Relaxed point defects in BeSiN2 (P41212)

Each is one defect in a periodic cell, named by the atoms that it adds and removes. Nearby atoms may have rearranged, and its site needn't be the most stable one. Unless it was free, the lattice is the bulk crystal's, which may come from another functional.

One interstitial F atom (Be32FN64Si32, charge -1), loosely relaxed in r2SCAN:
129
Lattice="0 9.831 -5.7274 9.831 0 -5.7274 -9.831 0 -5.7274" pbc="T T T"
Be 0.813 5.796 -14.313
N 0.901 8.909 -14.334
Si -0.844 9.001 -14.31
Si 4.076 8.97 -14.296
N -3.386 6.425 -12.858
Si -1.647 6.54 -12.876
N 1.492 6.511 -12.859
Si 3.27 6.516 -12.886
Be -3.338 8.24 -12.875
N -1.52 8.277 -12.896
Be 1.561 8.265 -12.873
N 3.39 8.275 -12.882
N -0.878 0.959 -11.477
N 4.015 5.843 -11.472
N -0.935 5.866 -11.464
N -3.979 3.999 -11.423
Be -0.909 4.049 -11.43
N 0.877 4.026 -11.41
Si -4.082 5.742 -11.434
N -5.828 5.836 -11.449
Si 0.807 5.782 -11.449
Si 5.765 5.77 -11.446
Be -5.789 8.903 -11.428
N -3.956 8.888 -11.422
N 0.938 8.939 -11.42
Be 4.036 8.939 -11.446
N 5.86 8.932 -11.425
N -8.855 8.955 -11.44
Be -0.887 8.96 -11.443
Be 3.332 1.543 -10.009
N -3.399 1.554 -10.021
Be -1.566 1.589 -10.01
N 1.516 1.567 -10.027
Si -3.282 3.309 -9.996
Si 1.628 3.311 -10.029
N -1.538 3.39 -9.995
N 3.379 3.375 -10.01
N -8.334 6.471 -10.018
Be -6.478 6.486 -9.99
N -3.38 6.468 -10.038
Be -1.582 6.487 -10.005
N 1.498 6.476 -10.033
Be 3.333 6.472 -10.029
N 6.424 6.485 -10.024
Be 8.238 6.503 -10.021
Si -8.209 8.216 -10.01
Si -3.284 8.199 -10.003
Si 1.625 8.216 -10.017
Si 6.542 8.217 -10.016
N -6.467 8.287 -9.981
N -1.541 8.317 -9.982
N 3.37 8.276 -10.007
N 8.286 8.326 -10.008
Be -4.039 0.843 -8.582
N -0.954 0.904 -8.563
Be 0.861 0.89 -8.583
N 3.966 0.885 -8.552
Be 5.783 0.864 -8.575
N -3.968 4.046 -8.644
N 0.944 3.997 -8.616
N 5.818 3.958 -8.587
Si -0.818 4.061 -8.569
Si 4.075 4.055 -8.577
Si 8.889 4.081 -8.612
Be -4.014 5.8 -8.583
N -0.933 5.814 -8.563
Be 0.879 5.79 -8.584
N 3.96 5.795 -8.567
Be 5.785 5.788 -8.584
N 8.83 5.826 -8.57
N -5.785 5.869 -8.564
N -4.008 8.883 -8.595
N 0.93 8.909 -8.592
Si 4.083 8.939 -8.589
N 5.83 8.868 -8.596
Si -0.82 8.999 -8.574
Si -5.749 4.088 -8.509
F -7.299 4.386 -7.479
Si 8.204 1.625 -7.151
N -1.359 3.329 -7.159
Be 1.571 3.337 -7.158
N 3.406 3.348 -7.154
Be -8.504 3.391 -7.19
N 8.276 3.37 -7.163
N 3.417 8.236 -7.165
N -1.492 8.28 -7.162
N -3.369 1.478 -7.123
N 1.544 1.516 -7.134
N 6.463 1.503 -7.128
N -8.202 1.623 -7.132
Si -6.425 1.562 -7.131
Si 3.287 1.607 -7.141
Si -1.627 1.657 -7.146
N -5.652 3.051 -7.106
Be -3.939 3.157 -7.145
Be 6.474 3.327 -7.136
N 1.547 6.433 -7.127
N -3.348 6.459 -7.124
Si -1.61 6.526 -7.148
Si 3.291 6.502 -7.143
Be -3.329 8.248 -7.144
Be 1.599 8.244 -7.15
N -5.833 0.818 -5.693
Si -4.077 0.79 -5.704
Si 0.819 0.845 -5.721
Si 5.747 0.844 -5.706
Si -8.958 0.873 -5.731
N -0.923 0.929 -5.732
N 4.003 0.939 -5.723
Be -5.672 3.979 -5.688
Be -0.888 4.023 -5.732
N 0.97 4.019 -5.71
Be 4.027 4.019 -5.674
Si 0.836 5.748 -5.711
N -0.905 5.854 -5.726
Be -0.856 8.968 -5.723
N -3.909 4.062 -5.648
N -3.422 1.537 -4.297
Be -1.583 1.575 -4.29
N 1.51 1.551 -4.313
Be 3.324 1.569 -4.263
Si -3.306 3.284 -4.285
Si 1.586 3.294 -4.285
N -1.588 3.373 -4.289
N 3.332 3.394 -4.192
N 0.732 3.935 -2.954
N 3.957 0.821 -2.856
Be 0.91 0.906 -2.855
N -0.929 0.914 -2.831

One interstitial F atom (Be32FN64Si32, charge +1), loosely relaxed in r2SCAN:
129
Lattice="0 9.831 -5.7274 9.831 0 -5.7274 -9.831 0 -5.7274" pbc="T T T"
N 0.88 8.912 -14.352
Si -0.868 8.963 -14.332
N -3.371 6.423 -12.89
Si -1.628 6.525 -12.904
N 1.547 6.454 -12.888
Si 3.294 6.542 -12.901
Be -3.333 8.236 -12.906
N -1.518 8.264 -12.91
Be 1.58 8.268 -12.905
N 3.408 8.287 -12.917
N -3.973 4.013 -11.451
N 0.955 4.042 -11.457
Be -0.894 4.051 -11.471
Si -4.078 5.755 -11.468
Si 0.827 5.79 -11.476
N 3.997 5.846 -11.482
N -0.914 5.852 -11.488
Be -5.751 8.949 -11.466
N -3.939 8.912 -11.455
Be -0.868 8.948 -11.471
N 0.952 8.938 -11.453
N 5.857 8.93 -11.455
Be 4.035 8.957 -11.463
N -8.918 8.935 -11.449
N -3.415 1.559 -10.053
N -8.316 6.488 -10.051
N -3.392 6.461 -10.054
N 1.505 6.483 -10.053
N 6.416 6.464 -10.052
F 2.366 0.853 -10.018
Be -1.638 1.562 -10.032
N 1.092 1.645 -10.035
Be 3.808 1.66 -10.015
Si -3.301 3.302 -10.035
N 3.354 3.331 -10.006
N -1.545 3.388 -10.018
Si 1.615 3.411 -10.029
Be -6.488 6.504 -10.032
Be -1.576 6.491 -10.039
Be 3.335 6.505 -10.036
Be 8.241 6.487 -10.037
Si -8.208 8.228 -10.031
Si -3.271 8.198 -10.039
Si 1.625 8.226 -10.035
Si 6.516 8.207 -10.037
N -6.451 8.323 -10.012
N -1.532 8.308 -10.023
N 3.368 8.314 -10.014
N 8.26 8.299 -10.022
Be -4.036 0.88 -8.607
N -1.003 0.878 -8.579
N -4.007 3.979 -8.618
N 0.91 4.009 -8.607
N 5.812 3.966 -8.629
Si -5.751 4.084 -8.604
Si -0.846 4.09 -8.602
Si 4.076 4.079 -8.582
Be -8.954 5.809 -8.606
N -5.858 5.826 -8.585
Be -4.035 5.796 -8.604
N -0.947 5.826 -8.59
Be 0.863 5.83 -8.596
N 3.955 5.813 -8.589
Be 5.788 5.792 -8.608
N 8.887 5.821 -8.591
N -3.973 8.872 -8.624
N 0.913 8.908 -8.618
N 5.819 8.893 -8.619
Si -5.712 8.988 -8.593
Si -0.836 8.99 -8.606
Si 4.076 8.998 -8.599
Be 0.714 0.873 -8.509
N 4.116 0.917 -8.523
N -3.341 1.526 -7.174
N 1.556 1.521 -7.177
N 6.459 1.533 -7.151
Si -6.507 1.626 -7.161
Si -1.619 1.63 -7.168
Si 3.318 1.62 -7.164
Si 8.177 1.631 -7.198
Be -3.336 3.341 -7.175
Be 6.481 3.342 -7.171
Be -8.238 3.354 -7.175
N -6.433 3.368 -7.189
N -1.502 3.369 -7.187
Be 1.59 3.352 -7.162
N 3.398 3.364 -7.178
N 8.317 3.367 -7.191
N -3.367 6.427 -7.151
Si -1.625 6.527 -7.171
N 1.547 6.452 -7.152
Si 3.293 6.541 -7.166
Be -3.331 8.243 -7.17
N -1.516 8.266 -7.197
Be 1.582 8.258 -7.171
N 3.406 8.286 -7.179
N -8.27 1.53 -7.122
Si -9.135 0.805 -5.852
Si -3.997 0.819 -5.77
N -0.897 0.947 -5.762
N 8.833 0.917 -5.783
N -5.705 0.968 -5.793
Be -5.792 4.041 -5.758
N -0.907 5.857 -5.755
N 4.009 5.861 -5.755
Si 0.848 0.847 -5.739
Si 5.745 0.842 -5.74
N 4 0.944 -5.74
N -3.98 4.005 -5.722
Be -0.868 4.046 -5.74
N 0.95 4.024 -5.721
Be 4.038 4.044 -5.73
Si -4.084 5.751 -5.74
Si 0.837 5.77 -5.736
Be -0.928 8.908 -5.741
N -3.383 1.552 -4.329
Be -1.557 1.59 -4.312
N 1.516 1.567 -4.326
Be 3.339 1.588 -4.299
Si -3.281 3.301 -4.313
Si 1.626 3.311 -4.306
N -1.541 3.403 -4.293
N 3.368 3.405 -4.287
Be -3.974 0.853 -2.85
N -0.941 0.907 -2.86
Be 0.886 0.881 -2.89
N 3.966 0.909 -2.856
N 0.911 3.982 -2.889
Si -0.832 4.082 -2.877

One interstitial F atom (Be32FN64Si32, atomic moments summing to 0.7 μB), loosely relaxed in r2SCAN:
129
Lattice="0 9.831 -5.7274 9.831 0 -5.7274 -9.831 0 -5.7274" pbc="T T T"
N 0.893 8.915 -14.353
Si -0.853 8.965 -14.33
N -3.371 6.422 -12.894
Si -1.627 6.526 -12.902
N 1.546 6.471 -12.891
Si 3.293 6.538 -12.9
Be -3.323 8.241 -12.906
N -1.509 8.261 -12.908
Be 1.583 8.277 -12.91
N 3.417 8.281 -12.916
N -3.967 4.012 -11.451
Be -0.878 4.058 -11.469
N 0.958 4.083 -11.466
Si -4.078 5.753 -11.471
Si 0.829 5.809 -11.476
N 3.99 5.839 -11.479
N -0.916 5.866 -11.483
Be -5.729 8.949 -11.471
N -3.919 8.916 -11.457
N 0.959 8.948 -11.451
N 5.858 8.931 -11.451
Be -0.865 8.953 -11.469
Be 4.041 8.957 -11.466
Si 0.775 0.828 -11.438
F 2.387 0.607 -10.267
Be 3.636 1.546 -10.059
N -3.412 1.564 -10.057
N -3.396 6.465 -10.056
N 1.501 6.504 -10.051
N 6.41 6.463 -10.05
Be -1.599 1.558 -10.041
N 0.869 1.824 -9.983
Si -3.289 3.302 -10.035
N 3.313 3.304 -10.013
N -1.54 3.406 -10.011
Si 1.564 3.412 -10.019
N -8.311 6.484 -10.043
Be -6.482 6.492 -10.032
Be -1.577 6.5 -10.036
Be 3.325 6.503 -10.035
Be 8.244 6.491 -10.034
Si -8.19 8.238 -10.038
Si -3.268 8.203 -10.036
Si 1.628 8.24 -10.03
Si 6.525 8.208 -10.035
N -6.418 8.261 -10.016
N -1.528 8.316 -10.019
N 3.372 8.318 -10.013
N 8.264 8.29 -10.015
Be -4.024 0.885 -8.608
N -1.019 0.862 -8.569
Be 0.745 0.915 -8.557
N -4.001 3.978 -8.619
N 5.802 3.958 -8.633
Si -5.746 4.079 -8.604
Si -0.838 4.108 -8.594
N 0.917 4.078 -8.583
Si 4.058 4.055 -8.604
Be -8.952 5.813 -8.604
N -5.855 5.816 -8.58
Be -4.035 5.796 -8.602
N -0.959 5.843 -8.587
Be 0.867 5.844 -8.588
N 3.946 5.799 -8.595
Be 5.778 5.782 -8.609
N 8.887 5.818 -8.586
N -3.975 8.878 -8.623
N 0.918 8.912 -8.61
N 5.825 8.895 -8.617
Si -5.716 8.975 -8.605
Si -0.83 8.996 -8.598
Si 4.082 9.001 -8.598
N 4.071 0.901 -8.549
N -3.324 1.535 -7.177
N 1.549 1.534 -7.17
N 6.462 1.528 -7.158
Si -6.502 1.623 -7.164
Si -1.606 1.63 -7.17
Si 3.307 1.615 -7.178
Si 8.197 1.616 -7.176
Be -3.331 3.337 -7.174
Be 6.485 3.332 -7.173
Be -8.237 3.354 -7.157
N -6.43 3.367 -7.195
N -1.492 3.372 -7.184
Be 1.59 3.368 -7.161
N 3.4 3.358 -7.182
N 8.32 3.362 -7.185
Si -1.63 6.537 -7.167
Si 3.291 6.537 -7.17
Be -3.329 8.251 -7.169
N -1.526 8.272 -7.199
Be 1.569 8.267 -7.153
N 3.416 8.283 -7.179
N -8.258 1.525 -7.08
N -3.373 6.426 -7.145
N 1.548 6.464 -7.142
Si -3.976 0.828 -5.771
N 4.002 0.942 -5.753
N 8.853 0.889 -5.783
N -5.657 0.975 -5.832
N -0.894 0.952 -5.756
N 4.01 5.847 -5.763
N -0.908 5.861 -5.755
Si 5.75 0.845 -5.744
Si 0.848 0.856 -5.735
Be -5.81 4.018 -5.748
N -3.983 4 -5.72
N 0.953 4.031 -5.712
Be 4.042 4.038 -5.739
Be -0.864 4.051 -5.735
Si -4.092 5.746 -5.736
Si 0.839 5.778 -5.728
Be -0.906 8.923 -5.745
N 0.877 8.905 -5.717
N -3.357 1.544 -4.327
Be -1.555 1.588 -4.303
N 1.517 1.568 -4.314
Be 3.339 1.587 -4.308
Si -3.283 3.292 -4.311
Si 1.629 3.312 -4.3
N -1.542 3.409 -4.29
N 3.372 3.404 -4.291
Be -3.994 0.864 -2.863
N -0.932 0.912 -2.856
N 3.969 0.911 -2.869
N 0.913 3.98 -2.883
Si -0.83 4.078 -2.87
Be 0.889 0.892 -2.847
